Relaxed surfaces of C9Al6Zr6Sb2Tl (P-3m1)

Miller indices refer to the conventional cell with roughly a = 3.3 Å, c = 36.0 Å. A slab's termination, or an adsorbate's site, needn't be the most stable one. Unless it was free, the lattice is the bulk crystal's, which may come from another functional.

A (0001) slab (6 Al, 9 C, 2 Sb, 1 Tl and 6 Zr atoms), relaxed in r2SCAN+rVV10 with the first 19 atoms held:
24
Lattice="3.3573 0 0 -1.6787 2.9075 0 0 0 47.7361" pbc="T T F"
Zr 1.679 0.969 13.091
C 0 0 14.251
Zr 0 1.938 15.682
C 1.679 0.969 17.044
Zr 0 0 18.25
C 0 1.938 19.958
Al 1.679 0.969 20.474
Al 0 1.938 22.255
C 1.679 0.969 22.54
Al 1.679 0.969 24.493
C 0 0 25.456
Al 0 1.938 26.42
C 0 1.938 28.373
Al 1.679 0.969 28.657
Al 0 1.938 30.439
C 1.679 0.969 30.955
Zr 0 0 32.663
C 0 1.938 33.869
Zr 1.679 0.969 35.231
Tl 0 0 7.703
Sb 0 1.938 10.678
C 0 0 36.66
Zr 0 1.938 37.824
Sb 1.679 0.969 40.271

A (01-13) slab (24 Al, 36 C, 8 Sb, 4 Tl and 24 Zr atoms), relaxed in r2SCAN+rVV10 with the first 36 atoms held:
96
Lattice="3.3573 0 0 -1.6787 36.9569 0 0 0 26.1095" pbc="T T F"
Al 0 35.792 11.024
C 1.679 31.156 11.152
Zr 0 9.956 11.315
Al 1.679 5.071 11.504
C 0 33.894 11.485
C 0 25.382 11.557
C 0 0 11.738
C 1.679 11.575 11.919
C 1.679 3.063 11.991
Al 0 31.886 11.972
Zr 1.679 27.001 12.161
C 0 5.801 12.324
Al 1.679 1.165 12.453
Zr 0 12.931 12.587
C 0 28.554 12.782
Al 0 3.568 12.866
Zr 1.679 7.689 12.863
Sb 1.679 15.506 12.959
Tl 0 18.822 13.151
Sb 1.679 22.137 13.343
Zr 1.679 29.954 13.439
Al 0 34.075 13.435
C 0 9.09 13.52
Zr 0 24.712 13.715
Al 1.679 36.478 13.849
C 0 31.842 13.978
Zr 1.679 10.642 14.14
Al 0 5.757 14.329
C 1.679 34.58 14.31
C 1.679 26.068 14.383
C 1.679 0.686 14.563
C 0 12.261 14.744
C 0 3.749 14.817
Al 1.679 32.573 14.798
Zr 0 27.687 14.987
C 1.679 6.487 15.149
Sb 1.679 21.957 5.967
Tl 0 19.725 7.527
Al 0 32.433 7.705
Zr 1.679 28.7 7.906
C 0 8.027 8.13
Zr 0 23.409 8.073
C 0 30.416 8.317
Zr 1.679 9.288 8.505
C 1.679 33.158 8.515
Al 1.679 35.123 8.519
Al 0 4.326 8.737
C 1.679 24.704 8.761
C 0 36.186 9.017
C 0 2.432 9.144
C 0 10.958 9.197
Al 1.679 31.162 9.157
Al 0 0.567 9.434
Zr 0 26.291 9.388
C 1.679 5.083 9.492
Zr 1.679 12.239 9.762
Zr 0 6.978 9.894
C 1.679 27.867 9.928
Al 1.679 2.886 10.01
Sb 0 14.789 10.012
Tl 1.679 17.863 10.169
Sb 0 21.472 10.293
Zr 0 29.274 10.619
Al 1.679 33.356 10.607
C 1.679 8.411 10.706
Zr 1.679 23.999 10.912
Al 0 1.819 15.259
Zr 1.679 13.638 15.358
C 1.679 29.23 15.598
Al 1.679 4.288 15.691
Zr 0 8.371 15.686
Sb 0 16.245 15.87
Sb 0 22.792 16.203
Tl 1.679 19.585 16.256
Al 1.679 34.754 16.294
C 1.679 9.778 16.371
Zr 0 30.658 16.411
Zr 1.679 25.391 16.523
C 1.679 32.558 16.809
Al 1.679 0.115 16.883
Zr 0 11.34 16.916
Al 1.679 6.477 17.146
C 0 26.665 17.104
C 0 35.208 17.162
C 0 1.454 17.28
C 1.679 12.958 17.535
Al 0 33.311 17.565
Al 1.679 2.521 17.783
C 1.679 4.482 17.78
Zr 1.679 28.344 17.797
C 0 7.227 17.986
Zr 0 14.266 18.142
C 0 29.605 18.174
Zr 1.679 8.94 18.399
Al 0 5.204 18.606
Sb 1.679 16.706 18.672

A (01-13) slab (24 Al, 36 C, 8 Sb, 4 Tl and 24 Zr atoms), relaxed in r2SCAN+rVV10 with the first 36 atoms held:
96
Lattice="3.3573 0 0 -1.6787 36.9569 0 0 0 26.209" pbc="T T F"
Zr 0 24.712 11.081
Al 1.679 36.478 11.216
C 0 31.842 11.344
Zr 1.679 10.642 11.507
Al 0 5.757 11.696
C 1.679 26.068 11.749
C 1.679 34.58 11.677
C 1.679 0.686 11.93
C 0 12.261 12.111
C 0 3.749 12.183
Al 1.679 32.573 12.164
Zr 0 27.687 12.353
C 1.679 6.487 12.516
Al 0 1.851 12.645
Zr 1.679 13.617 12.779
C 1.679 29.24 12.974
Al 1.679 4.254 13.058
Zr 0 8.375 13.055
Sb 0 16.192 13.151
Tl 1.679 19.508 13.343
Sb 0 22.824 13.535
Zr 0 30.641 13.631
Al 1.679 34.761 13.627
C 1.679 9.776 13.712
Zr 1.679 25.399 13.907
Al 1.679 0.208 14.041
C 1.679 32.528 14.17
Zr 0 11.328 14.332
Al 1.679 6.443 14.521
C 0 35.266 14.502
C 0 26.754 14.575
C 0 1.372 14.755
C 1.679 12.947 14.936
C 1.679 4.436 15.009
Al 0 33.259 14.99
Zr 1.679 28.374 15.179
Tl 1.679 18.096 7.613
Sb 0 21.748 7.563
Sb 0 15.126 7.783
Al 1.679 33.127 7.881
Zr 0 29.399 8.092
C 1.679 8.689 8.321
Zr 1.679 24.137 8.263
C 1.679 31.105 8.506
Zr 0 9.948 8.689
C 0 33.846 8.711
Al 0 35.808 8.71
Al 1.679 5.012 8.928
C 0 25.422 8.924
C 1.679 36.873 9.209
C 1.679 3.117 9.335
Al 0 31.858 9.346
C 1.679 11.609 9.394
Al 1.679 1.253 9.623
Zr 1.679 27.019 9.569
C 0 5.764 9.687
Zr 0 12.908 9.881
Zr 1.679 7.655 10.098
C 0 28.565 10.126
Al 0 3.573 10.201
Sb 1.679 15.634 10.328
Tl 0 18.965 10.524
Sb 1.679 22.142 10.487
Zr 1.679 29.968 10.808
Al 0 34.045 10.799
C 0 9.089 10.901
Al 1.679 2.507 15.448
C 0 7.154 15.353
Zr 0 14.357 15.604
C 0 29.915 15.789
Al 0 4.979 15.882
Zr 1.679 9.031 15.875
Tl 0 20.252 16.216
Sb 1.679 23.498 16.427
C 0 10.424 16.548
Al 0 35.441 16.485
Zr 1.679 31.346 16.602
Sb 1.679 16.822 16.668
Zr 0 26.076 16.72
C 0 33.244 17.002
Al 0 0.802 17.068
Zr 1.679 11.961 17.063
C 1.679 27.357 17.293
Al 0 7.154 17.352
C 1.679 35.895 17.353
C 1.679 2.14 17.468
C 0 13.514 17.809
Al 1.679 33.999 17.757
Al 0 3.206 17.978
C 0 5.163 17.974
Zr 0 29.03 17.986
C 1.679 7.91 18.18
C 1.679 30.292 18.363
Zr 1.679 14.681 18.498
Zr 0 9.629 18.595
Al 1.679 5.879 18.814

A (01-12) slab (24 Al, 36 C, 8 Sb, 4 Tl and 24 Zr atoms), relaxed in r2SCAN+rVV10 with the first 36 atoms held:
96
Lattice="3.3573 0 0 0 36.3805 0 0 0 26.3203" pbc="T T F"
Al 1.679 1.106 11.173
C 0 5.738 11.405
C 1.679 11.526 11.449
Zr 1.679 24.019 11.39
Zr 0 29.267 11.522
Al 0 3.47 11.772
Al 1.679 33.376 11.839
Zr 1.679 7.578 12.088
Zr 0 12.826 12.221
C 0 25.319 12.161
C 1.679 31.107 12.206
Al 0 35.739 12.438
C 0 33.811 12.75
Sb 1.679 15.364 12.791
C 0 8.924 12.852
Zr 1.679 26.887 12.889
Al 0 31.772 13.08
C 1.679 0.465 13.24
Tl 0 18.655 13.24
Al 0 5.538 13.401
Zr 1.679 10.423 13.591
C 0 28.386 13.628
C 0 3.499 13.731
Sb 1.679 21.946 13.689
Al 0 1.571 14.043
C 1.679 6.203 14.275
C 0 11.991 14.319
Zr 0 24.484 14.26
Zr 1.679 29.732 14.392
Al 1.679 3.934 14.642
Al 0 33.84 14.709
Zr 0 8.043 14.959
C 1.679 25.784 15.031
Zr 1.679 13.291 15.091
C 0 31.572 15.076
Al 1.679 36.204 15.308
Sb 1.679 22.087 6.445
Al 0 0.853 7.368
C 0 2.789 7.745
Al 0 4.629 7.827
C 1.679 0.216 7.918
Tl 0 19.841 7.912
Zr 1.679 9.571 8.074
C 0 27.663 8.181
C 1.679 5.648 8.484
Zr 0 23.562 8.534
C 0 10.972 8.605
Zr 1.679 28.871 8.592
Al 1.679 2.377 8.652
Al 0 32.778 9.103
Zr 0 7.034 9.309
Zr 1.679 12.358 9.348
C 1.679 24.738 9.322
C 0 30.722 9.368
Al 1.679 35.547 9.522
Sb 0 14.796 9.658
C 1.679 33.425 9.785
Zr 0 26.466 9.927
C 1.679 8.518 9.998
Tl 1.679 17.731 10.249
Al 1.679 31.286 10.206
Al 1.679 4.96 10.416
C 0 36.363 10.624
Sb 0 21.511 10.72
C 1.679 27.94 10.746
C 1.679 3.025 10.792
Zr 0 9.976 10.778
C 1.679 34.272 15.613
Sb 0 15.896 15.717
Zr 0 27.365 15.73
C 1.679 9.367 15.758
C 0 0.898 16.016
Al 1.679 32.275 15.97
Al 1.679 6.054 16.27
Tl 1.679 19.313 16.363
C 1.679 28.842 16.522
Zr 0 10.845 16.57
C 1.679 3.902 16.702
Sb 0 22.458 16.746
Al 1.679 1.931 16.945
C 0 6.574 17.129
Zr 1.679 24.945 17.108
C 1.679 12.587 17.176
Zr 0 30.267 17.245
Al 0 4.576 17.412
Al 1.679 34.425 17.587
Zr 1.679 8.47 17.908
Zr 0 13.79 17.9
C 0 26.319 17.871
C 1.679 32.028 17.991
Al 0 0.306 18.22
C 0 9.665 18.327
Zr 1.679 27.732 18.442
Sb 1.679 16.236 18.515
C 0 34.756 18.48
Al 0 32.831 18.719

A (01-12) slab (24 Al, 36 C, 8 Sb, 4 Tl and 24 Zr atoms), relaxed in r2SCAN+rVV10:
96
Lattice="3.3573 0 0 0 36.3805 0 0 0 26.414" pbc="T T F"
Al 1.679 32.272 7.664
Sb 1.679 13.91 7.832
Zr 0 11.542 7.865
C 1.679 30.355 7.942
Zr 1.679 6.657 8.023
C 0 24.591 8.148
C 0 33.104 8.167
Al 0 34.992 8.38
C 0 7.984 8.609
Zr 1.679 25.864 8.552
Al 0 30.575 8.61
Tl 0 16.673 8.719
Al 0 4.516 8.852
C 1.679 35.977 9.067
Zr 1.679 9.451 9.442
C 0 27.415 9.365
C 0 2.685 9.478
Al 0 0.816 9.618
Sb 1.679 20.859 9.61
Zr 0 23.491 9.845
C 1.679 5.415 9.941
Zr 1.679 28.754 9.911
C 0 11.028 9.996
Al 0 32.829 10.199
Al 1.679 3.05 10.335
Zr 0 7.041 10.738
Zr 1.679 12.392 10.673
C 1.679 24.812 10.7
C 0 30.604 10.689
Al 1.679 35.302 10.984
C 1.679 33.313 11.167
Sb 0 14.85 11.322
Zr 0 26.398 11.413
C 1.679 8.475 11.477
Al 1.679 31.285 11.516
Tl 1.679 18.145 11.638
C 0 0.014 11.821
Al 1.679 5.07 11.973
C 1.679 27.899 12.106
Zr 0 9.996 12.163
Sb 0 21.306 12.177
C 1.679 3.077 12.341
Al 1.679 1.119 12.593
Zr 1.679 23.971 12.772
C 0 5.77 12.866
C 1.679 11.585 12.878
Zr 0 29.279 12.853
Al 1.679 33.334 13.144
Al 0 3.512 13.27
C 0 25.261 13.536
C 1.679 31.075 13.549
Zr 1.679 7.566 13.561
Zr 0 12.875 13.642
Al 0 35.726 13.821
C 0 33.768 14.073
Sb 1.679 15.539 14.237
C 0 8.947 14.308
Zr 1.679 26.849 14.251
Al 0 31.775 14.441
C 1.679 0.451 14.593
Tl 0 18.7 14.776
Al 0 5.56 14.898
C 0 28.37 14.937
Zr 1.679 10.447 15.001
Sb 1.679 21.995 15.092
C 0 3.532 15.247
Al 0 1.543 15.43
C 1.679 6.241 15.725
C 0 12.034 15.714
Zr 0 24.454 15.741
Zr 1.679 29.804 15.676
Al 0 33.795 16.079
Al 1.679 4.017 16.215
C 1.679 25.817 16.419
Zr 0 8.091 16.503
C 0 31.431 16.473
Zr 1.679 13.355 16.569
Sb 0 15.986 16.804
Al 1.679 36.029 16.796
C 1.679 34.161 16.936
C 1.679 9.43 17.049
Zr 0 27.394 16.972
C 0 0.868 17.347
Al 1.679 32.329 17.562
Tl 1.679 20.172 17.695
Al 1.679 6.27 17.804
C 1.679 28.862 17.806
Zr 0 10.981 17.862
Al 1.679 1.853 18.034
C 1.679 3.741 18.247
C 1.679 12.254 18.266
Zr 0 30.188 18.391
C 0 6.491 18.472
Zr 1.679 25.303 18.549
Sb 0 22.936 18.582
Al 0 4.573 18.75
